Relaxed point defects in Bi7Ta3O18 (P1)

Each is one defect in a periodic cell, named by the atoms that it adds and removes. Nearby atoms may have rearranged, and its site needn't be the most stable one. Unless it was free, the lattice is the bulk crystal's, which may come from another functional.

One interstitial K atom (Bi28KO72Ta12, charge +1), loosely relaxed in r2SCAN:
113
Lattice="-6.6454 -7.6149 0.0366 -6.665 7.6111 0.0318 1.1453 3.7917 -16.2097" pbc="T T T"
Bi -11.938 3.798 -16.016
Bi -9.008 1.842 -15.844
Bi -2.563 1.801 -15.795
Bi -8.981 5.717 -15.831
Bi -2.555 5.766 -15.78
O -4.536 -1.67 -15.207
O -4.544 9.246 -15.203
O -7.443 -0.047 -15.098
O -4.63 1.567 -15.118
O -4.648 5.989 -15.128
O -7.447 7.624 -15.099
O -1.342 3.81 -15.013
O -7.997 3.814 -14.925
O -9.155 1.579 -13.589
O -2.532 1.578 -13.561
O -10.886 3.79 -13.619
O -4.224 3.79 -13.565
O -9.161 6.013 -13.596
O -2.54 6.017 -13.574
Ta -4.499 -1.914 -13.087
Ta -11.167 1.881 -13.066
Ta -4.568 1.91 -13.075
Ta -4.562 5.669 -13.058
Bi -7.625 -0.034 -13.026
Bi -7.636 7.629 -13.026
O -6.39 -2.264 -12.89
O -4.95 -0.024 -12.874
O -6.441 2.241 -12.858
Bi -1.363 3.794 -12.935
O -4.958 7.605 -12.884
O -6.415 9.841 -12.926
Bi -8.063 3.789 -12.83
O -6.432 5.332 -12.801
O -3.817 -2.198 -11.354
O -3.904 2.149 -11.304
O -10.511 2.166 -11.314
O -3.853 5.438 -11.319
O -2.82 -0.006 -9.856
O -9.466 -0.005 -9.808
O -1.311 2.308 -9.753
Bi -6.188 -3.765 -9.674
O -7.951 -2.296 -9.666
O -7.971 2.317 -9.733
Bi -6.211 3.879 -9.676
O -7.97 5.304 -9.68
Ta -3.163 -1.887 -9.466
Bi -6.612 -0.033 -9.522
Ta -9.797 1.895 -9.464
Ta -3.139 1.894 -9.508
Ta -3.177 5.726 -9.462
Bi -6.592 7.605 -9.486
O -5.197 -1.636 -9.07
O -10.245 3.801 -9.053
O -3.575 3.801 -9.068
O -5.201 5.986 -9.059
O -11.827 1.589 -8.971
O -5.183 1.572 -8.988
O -6.315 -3.857 -7.576
O -6.337 3.753 -7.58
O -9.643 -1.578 -7.47
O -2.995 -1.57 -7.524
O -9.641 1.582 -7.489
O -3.018 1.576 -7.518
O -6.875 0.072 -7.437
O -6.871 7.706 -7.4
Bi -1.968 3.809 -6.755
Bi -5.336 1.86 -6.708
Bi -8.613 3.785 -6.705
Bi -12.017 1.858 -6.545
Bi -5.335 -2.046 -6.377
Bi -5.297 5.58 -6.292
Bi -8.744 0.006 -6.176
Bi -2.084 -0.009 -6.203
O -10.642 3.849 -5.657
O -3.958 3.789 -5.674
O -4.418 -0.045 -5.559
O -0.905 2.257 -5.497
O -7.595 5.37 -5.462
O -7.624 -2.249 -5.417
O -11.034 -0.048 -5.438
O -7.665 2.27 -5.365
O -5.484 -2.208 -3.867
O -5.474 5.34 -3.929
O -5.443 -5.404 -3.822
O -6.974 0.001 -3.828
O -7.099 7.607 -3.806
O -5.493 2.172 -3.665
Bi -4.631 0.029 -3.465
O -2.683 1.599 -3.462
Ta -0.75 1.931 -3.514
Ta -7.439 5.668 -3.451
Bi -3.982 -3.765 -3.384
Ta -7.517 -1.903 -3.389
O -2.667 -1.624 -3.435
Ta -7.519 1.898 -3.39
Bi -3.975 3.71 -3.374
O -9.356 -1.484 -3.335
Bi -11.072 0.023 -3.265
O -9.376 1.464 -3.321
O -7.722 -3.797 -2.967
O -7.732 3.785 -2.937
O -6.96 5.999 -1.553
O -6.986 -5.996 -1.527
O -7.072 -1.587 -1.516
K -2.32 -0.002 -1.476
O -7.192 1.579 -1.455
O -4.524 -3.773 -0.996
O -4.516 3.817 -0.967
O -11.107 -0.003 -0.532
O -4.666 0 -0.508
Bi -6.654 -3.898 -0.404
Bi -6.663 3.862 -0.396
Bi -6.732 0.001 0.004

One interstitial K atom (Bi28KO72Ta12, charge -1), loosely relaxed in r2SCAN:
113
Lattice="-6.6454 -7.6149 0.0366 -6.665 7.6111 0.0318 1.1453 3.7917 -16.2097" pbc="T T T"
Bi -2.453 1.822 -16.091
Bi -12.109 3.739 -16.136
Bi -2.252 5.694 -16.076
Bi -8.919 1.881 -16.043
Bi -9.05 5.728 -16.042
O -7.89 7.635 -15.835
O -4.528 -1.637 -15.256
O -4.548 1.544 -15.24
O -1.154 3.766 -15.22
O -7.781 3.851 -15.159
O -4.271 5.931 -15.24
O -4.256 9.221 -15.223
O -7.302 0.003 -15.124
Bi -6.729 7.579 -13.897
O -2.361 1.686 -13.82
O -8.998 5.908 -13.795
O -10.535 3.783 -13.565
O -3.905 3.777 -13.615
O -2.224 5.948 -13.625
O -8.88 1.63 -13.517
Ta -4.34 -1.956 -13.196
Ta -4.375 1.901 -13.24
O -6.116 9.813 -13.249
Bi -7.44 -0.023 -13.088
Ta -10.82 1.91 -13.105
Bi -1.194 3.626 -13.14
Bi -7.845 3.945 -13.08
O -6.095 5.364 -13.142
Ta -4.154 5.646 -13.117
O -6.179 -2.354 -13.006
O -4.686 -0.025 -12.953
O -6.208 2.303 -13.028
O -4.495 7.588 -12.887
K -2.155 -0.009 -11.834
O -3.703 -2.092 -11.365
O -3.782 2.052 -11.351
O -3.707 5.375 -11.314
O -10.52 2.184 -11.24
O -9.522 0.004 -9.745
O -1.43 2.273 -9.661
Bi -6.361 -3.758 -9.602
O -8.06 2.321 -9.584
Bi -6.38 3.9 -9.618
O -8.071 5.368 -9.61
O -8.023 -2.282 -9.545
Bi -6.745 -0.023 -9.463
O -3.02 0.005 -9.535
Ta -3.299 1.945 -9.459
Ta -3.323 -1.917 -9.384
Ta -9.895 1.894 -9.407
Ta -3.268 5.742 -9.391
Bi -6.689 7.606 -9.408
O -5.272 6.006 -9.152
O -5.313 -1.652 -9.14
O -5.305 1.61 -8.976
O -10.36 3.792 -8.991
O -3.7 3.821 -9.027
O -11.912 1.564 -8.907
O -6.452 -3.88 -7.516
O -6.462 3.807 -7.534
O -3.129 -1.655 -7.417
O -9.766 -1.562 -7.424
O -6.981 0.055 -7.394
O -9.799 1.58 -7.404
O -3.166 1.653 -7.417
O -6.977 7.644 -7.351
Bi -2.1 3.786 -6.669
Bi -5.416 1.859 -6.624
Bi -8.724 3.788 -6.626
Bi -12.045 1.867 -6.521
Bi -5.474 -2.023 -6.172
Bi -2.236 -0.016 -6.17
Bi -8.852 -0.021 -6.101
Bi -5.498 5.588 -6.125
O -4.155 -3.84 -5.732
O -4.163 3.789 -5.69
O -4.494 -0.023 -5.506
O -11.096 -0.067 -5.414
O -7.823 -2.225 -5.326
O -7.77 2.26 -5.281
O -1.169 2.271 -5.343
O -7.812 5.371 -5.331
O -5.634 -2.278 -3.882
O -7.206 0.007 -3.753
O -0.575 -0.011 -3.836
O -5.648 5.345 -3.812
O -5.617 -5.415 -3.675
O -5.633 2.217 -3.469
Ta -0.917 1.876 -3.39
Bi -4.08 -3.859 -3.347
Ta -7.603 -1.893 -3.301
Ta -7.607 1.901 -3.31
Bi -4.064 3.754 -3.305
Ta -7.655 5.706 -3.288
O -2.849 -1.515 -3.222
Bi -11.174 0.011 -3.175
Bi -4.529 0.072 -3.216
O -9.528 1.516 -3.212
O -2.859 1.552 -3.227
O -9.475 -1.527 -3.141
O -7.86 -3.812 -2.87
O -7.962 3.808 -2.937
O -7.067 -1.55 -1.464
O -7.198 -6.106 -1.429
O -7.193 6.021 -1.432
O -7.394 1.583 -1.338
O -4.624 -3.789 -1.179
O -4.213 3.844 -1.025
O -4.581 0.242 -0.851
O -11.206 -0.173 -0.745
Bi -6.689 -3.848 -0.404
Bi -6.501 3.767 -0.322
Bi -6.609 0.085 0.03

One interstitial K atom (Bi28KO72Ta12, atomic moments summing to 0.8 μB), loosely relaxed in r2SCAN:
113
Lattice="-6.6454 -7.6149 0.0366 -6.665 7.6111 0.0318 1.1453 3.7917 -16.2097" pbc="T T T"
Bi -5.465 3.862 -16.168
Bi -2.425 1.842 -16.099
Bi -12.118 3.747 -16.131
Bi -8.957 1.885 -16.017
Bi -9.034 5.702 -16.047
Bi -2.281 5.678 -16.047
O -7.753 7.651 -15.843
O -4.493 -1.654 -15.259
O -7.302 -0.003 -15.16
O -4.504 1.56 -15.246
O -7.823 3.809 -15.162
O -1.188 3.804 -15.211
O -4.343 5.964 -15.246
O -4.33 9.196 -15.227
Bi -6.833 7.585 -13.858
O -2.32 1.656 -13.806
O -8.96 5.934 -13.782
O -2.265 5.962 -13.665
O -8.92 1.613 -13.567
O -10.544 3.78 -13.576
O -3.907 3.779 -13.622
Ta -4.348 -1.961 -13.192
Ta -4.377 1.902 -13.241
O -6.155 9.805 -13.23
Bi -7.449 -0.021 -13.123
Ta -10.857 1.905 -13.111
O -6.214 2.286 -13.057
Bi -1.217 3.643 -13.131
Bi -7.865 3.926 -13.081
O -6.132 5.369 -13.14
Ta -4.191 5.654 -13.127
O -6.188 -2.342 -13.021
O -4.685 -0.026 -12.977
O -4.553 7.589 -12.907
K -2.206 -0.016 -11.778
O -3.717 -2.095 -11.368
O -3.791 2.051 -11.355
O -10.519 2.169 -11.256
O -3.718 5.397 -11.33
O -9.518 0.004 -9.748
O -1.445 2.262 -9.652
Bi -6.364 -3.763 -9.599
O -8.065 2.328 -9.587
Bi -6.391 3.905 -9.614
O -8.086 5.375 -9.603
O -8.031 -2.286 -9.549
Bi -6.744 -0.024 -9.463
O -3.066 0.006 -9.504
Ta -3.339 -1.921 -9.364
Ta -9.895 1.891 -9.412
Ta -3.315 1.951 -9.447
Ta -3.271 5.745 -9.399
Bi -6.686 7.611 -9.404
O -5.326 -1.664 -9.136
O -5.275 6.008 -9.149
O -5.318 1.624 -8.966
O -10.371 3.787 -8.995
O -3.708 3.827 -9.034
O -11.911 1.567 -8.908
O -6.444 -3.88 -7.51
O -6.464 3.804 -7.526
O -3.14 -1.659 -7.402
O -9.772 -1.56 -7.427
O -6.975 0.048 -7.394
O -9.795 1.579 -7.409
O -3.176 1.658 -7.405
O -6.977 7.653 -7.352
Bi -2.08 3.79 -6.673
Bi -5.414 1.87 -6.621
Bi -8.732 3.789 -6.636
Bi -12.036 1.87 -6.524
Bi -5.468 -2.023 -6.157
Bi -2.232 -0.005 -6.167
Bi -5.484 5.6 -6.152
Bi -8.845 -0.028 -6.109
O -4.153 -3.846 -5.722
O -4.168 3.793 -5.732
O -4.477 -0.027 -5.466
O -11.081 -0.058 -5.393
O -7.818 -2.232 -5.313
O -7.787 2.276 -5.273
O -1.164 2.278 -5.33
O -7.815 5.36 -5.325
O -5.618 -2.277 -3.865
O -7.187 0.003 -3.756
O -0.55 -0.007 -3.836
O -5.617 5.346 -3.846
O -5.6 -5.414 -3.649
O -5.606 2.215 -3.514
Ta -0.908 1.877 -3.381
Bi -4.031 3.754 -3.367
Bi -4.067 -3.864 -3.341
Ta -7.594 -1.897 -3.29
Ta -7.589 1.889 -3.336
Ta -7.632 5.712 -3.315
O -2.818 -1.517 -3.178
Bi -11.159 0.011 -3.179
Bi -4.514 0.063 -3.214
O -9.506 1.521 -3.169
O -2.841 1.536 -3.213
O -9.46 -1.519 -3.124
O -7.841 -3.813 -2.851
O -7.872 3.808 -2.881
O -7.053 -1.553 -1.455
O -7.086 6.008 -1.462
O -7.192 -6.099 -1.416
O -7.3 1.594 -1.359
O -4.566 -3.793 -1.145
O -4.352 3.854 -1.106
O -4.564 0.177 -0.773
O -11.197 -0.12 -0.678
Bi -6.516 3.771 -0.464
Bi -6.662 -3.849 -0.402
